Relaxed structures: ScNi2Au

One point defect at a time was put into ScNi2Au: Au-on-Sc antisite; Au-on-Ni antisite; Sc-on-Au antisite. The perfect cell has 32 atoms. Its lattice was held, and the atoms relaxed.

ScNi2Au (P4/mmm), relaxed in r2SCAN:
{"group": "P4/mmm", "cell": {"a": 3.921, "c": 3.665}, "sites": [["Au", "1c", 0.5, 0.5, 0], ["Ni", "2e", 0, 0.5, 0.5], ["Sc", "1a", 0, 0, 0]]}

ScNi2Au (P4/mmm), relaxed in PBEsol:
{"group": "P4/mmm", "cell": {"a": 3.899, "c": 3.634}, "sites": [["Au", "1c", 0.5, 0.5, 0], ["Ni", "2e", 0, 0.5, 0.5], ["Sc", "1a", 0, 0, 0]]}

ScNi2Au (P4/mmm), relaxed in r2SCAN+rVV10:
{"group": "P4/mmm", "cell": {"a": 3.908, "c": 3.646}, "sites": [["Au", "1c", 0.5, 0.5, 0], ["Ni", "2e", 0, 0.5, 0.5], ["Sc", "1a", 0, 0, 0]]}

A neutral Au-on-Sc antisite in ScNi2Au (P4/mmm), 32-atom cell, relaxed in r2SCAN:
{"group": "I4/mmm", "cell": {"a": 7.841, "c": 14.659}, "sites": [["Au", "2a", 0, 0, 0], ["Au", "8f", 0.25, 0.25, 0.25], ["Au", "8h", 0.2482, 0.2482, 0.5], ["Ni", "16n", 0, 0.2497, 0.3745], ["Ni", "16n", 0, 0.2526, 0.1244], ["Sc", "2b", 0, 0, 0.5], ["Sc", "4c", 0, 0.5, 0], ["Sc", "4d", 0, 0.5, 0.25], ["Sc", "4e", 0, 0, 0.2491]]}

A neutral Au-on-Sc antisite in ScNi2Au (P4/mmm), 32-atom cell, relaxed in PBEsol:
{"group": "I4/mmm", "cell": {"a": 7.799, "c": 14.537}, "sites": [["Au", "2a", 0, 0, 0], ["Au", "8f", 0.25, 0.25, 0.25], ["Au", "8h", 0.2483, 0.2483, 0.5], ["Ni", "16n", 0, 0.2496, 0.3745], ["Ni", "16n", 0, 0.2525, 0.1244], ["Sc", "2b", 0, 0, 0.5], ["Sc", "4c", 0, 0.5, 0], ["Sc", "4d", 0, 0.5, 0.25], ["Sc", "4e", 0, 0, 0.249]]}

A neutral Au-on-Sc antisite in ScNi2Au (P4/mmm), 32-atom cell, relaxed in r2SCAN+rVV10:
{"group": "I4/mmm", "cell": {"a": 7.815, "c": 14.582}, "sites": [["Au", "2a", 0, 0, 0], ["Au", "8f", 0.25, 0.25, 0.25], ["Au", "8h", 0.2482, 0.2482, 0.5], ["Ni", "16n", 0, 0.2496, 0.3745], ["Ni", "16n", 0, 0.2525, 0.1243], ["Sc", "2b", 0, 0, 0.5], ["Sc", "4c", 0, 0.5, 0], ["Sc", "4d", 0, 0.5, 0.25], ["Sc", "4e", 0, 0, 0.249]]}

A neutral Au-on-Ni antisite in ScNi2Au (P4/mmm), 32-atom cell, relaxed in r2SCAN:
{"group": "Immm", "cell": {"a": 7.841, "b": 7.841, "c": 14.659}, "sites": [["Au", "2a", 0, 0, 0], ["Au", "8l", 0, 0.2494, 0.3752], ["Au", "8l", 0, 0.255, 0.1286], ["Ni", "2b", 0, 0.5, 0.5], ["Ni", "2c", 0, 0, 0.5], ["Ni", "2d", 0, 0.5, 0], ["Ni", "4i", 0, 0, 0.2506], ["Ni", "4j", 0, 0.5, 0.25], ["Ni", "8k", 0.25, 0.25, 0.25], ["Ni", "8n", 0.2485, 0.2484, 0.5], ["Sc", "8m", 0.2443, 0.5, 0.3703], ["Sc", "8m", 0.2486, 0, 0.3758]]}

A neutral Au-on-Ni antisite in ScNi2Au (P4/mmm), 32-atom cell, relaxed in PBEsol:
{"group": "Immm", "cell": {"a": 7.799, "b": 7.799, "c": 14.537}, "sites": [["Au", "2a", 0, 0, 0], ["Au", "8l", 0, 0.2494, 0.3752], ["Au", "8l", 0, 0.2548, 0.1285], ["Ni", "2b", 0, 0.5, 0.5], ["Ni", "2c", 0, 0, 0.5], ["Ni", "2d", 0, 0.5, 0], ["Ni", "4i", 0, 0, 0.2505], ["Ni", "4j", 0, 0.5, 0.25], ["Ni", "8k", 0.25, 0.25, 0.25], ["Ni", "8n", 0.2486, 0.2488, 0.5], ["Sc", "8m", 0.2442, 0.5, 0.3703], ["Sc", "8m", 0.2487, 0, 0.3758]]}

A neutral Au-on-Ni antisite in ScNi2Au (P4/mmm), 32-atom cell, relaxed in r2SCAN+rVV10:
{"group": "Immm", "cell": {"a": 7.815, "b": 7.815, "c": 14.582}, "sites": [["Au", "2a", 0, 0, 0], ["Au", "8l", 0, 0.2494, 0.3752], ["Au", "8l", 0, 0.255, 0.1286], ["Ni", "2b", 0, 0.5, 0.5], ["Ni", "2c", 0, 0, 0.5], ["Ni", "2d", 0, 0.5, 0], ["Ni", "4i", 0, 0, 0.2505], ["Ni", "4j", 0, 0.5, 0.25], ["Ni", "8k", 0.25, 0.25, 0.25], ["Ni", "8n", 0.2485, 0.2486, 0.5], ["Sc", "8m", 0.2443, 0.5, 0.3704], ["Sc", "8m", 0.2486, 0, 0.3758]]}

A neutral Sc-on-Au antisite in ScNi2Au (P4/mmm), 32-atom cell, relaxed in r2SCAN:
{"group": "I4/mmm", "cell": {"a": 7.841, "c": 14.659}, "sites": [["Au", "2a", 0, 0, 0], ["Au", "4c", 0, 0.5, 0], ["Au", "4d", 0, 0.5, 0.25], ["Au", "4e", 0, 0, 0.257], ["Ni", "16n", 0, 0.2469, 0.127], ["Ni", "16n", 0, 0.2579, 0.378], ["Sc", "2b", 0, 0, 0.5], ["Sc", "8f", 0.25, 0.25, 0.25], ["Sc", "8h", 0.2431, 0.2431, 0]]}

A neutral Sc-on-Au antisite in ScNi2Au (P4/mmm), 32-atom cell, relaxed in PBEsol:
{"group": "I4/mmm", "cell": {"a": 7.799, "c": 14.537}, "sites": [["Au", "2a", 0, 0, 0], ["Au", "4c", 0, 0.5, 0], ["Au", "4d", 0, 0.5, 0.25], ["Au", "4e", 0, 0, 0.2567], ["Ni", "16n", 0, 0.2471, 0.1269], ["Ni", "16n", 0, 0.2574, 0.3778], ["Sc", "2b", 0, 0, 0.5], ["Sc", "8f", 0.25, 0.25, 0.25], ["Sc", "8h", 0.2433, 0.2433, 0]]}

A neutral Sc-on-Au antisite in ScNi2Au (P4/mmm), 32-atom cell, relaxed in r2SCAN+rVV10:
{"group": "I4/mmm", "cell": {"a": 7.815, "c": 14.582}, "sites": [["Au", "2a", 0, 0, 0], ["Au", "4c", 0, 0.5, 0], ["Au", "4d", 0, 0.5, 0.25], ["Au", "4e", 0, 0, 0.2567], ["Ni", "16n", 0, 0.2471, 0.1269], ["Ni", "16n", 0, 0.2577, 0.3778], ["Sc", "2b", 0, 0, 0.5], ["Sc", "8f", 0.25, 0.25, 0.25], ["Sc", "8h", 0.2433, 0.2433, 0]]}
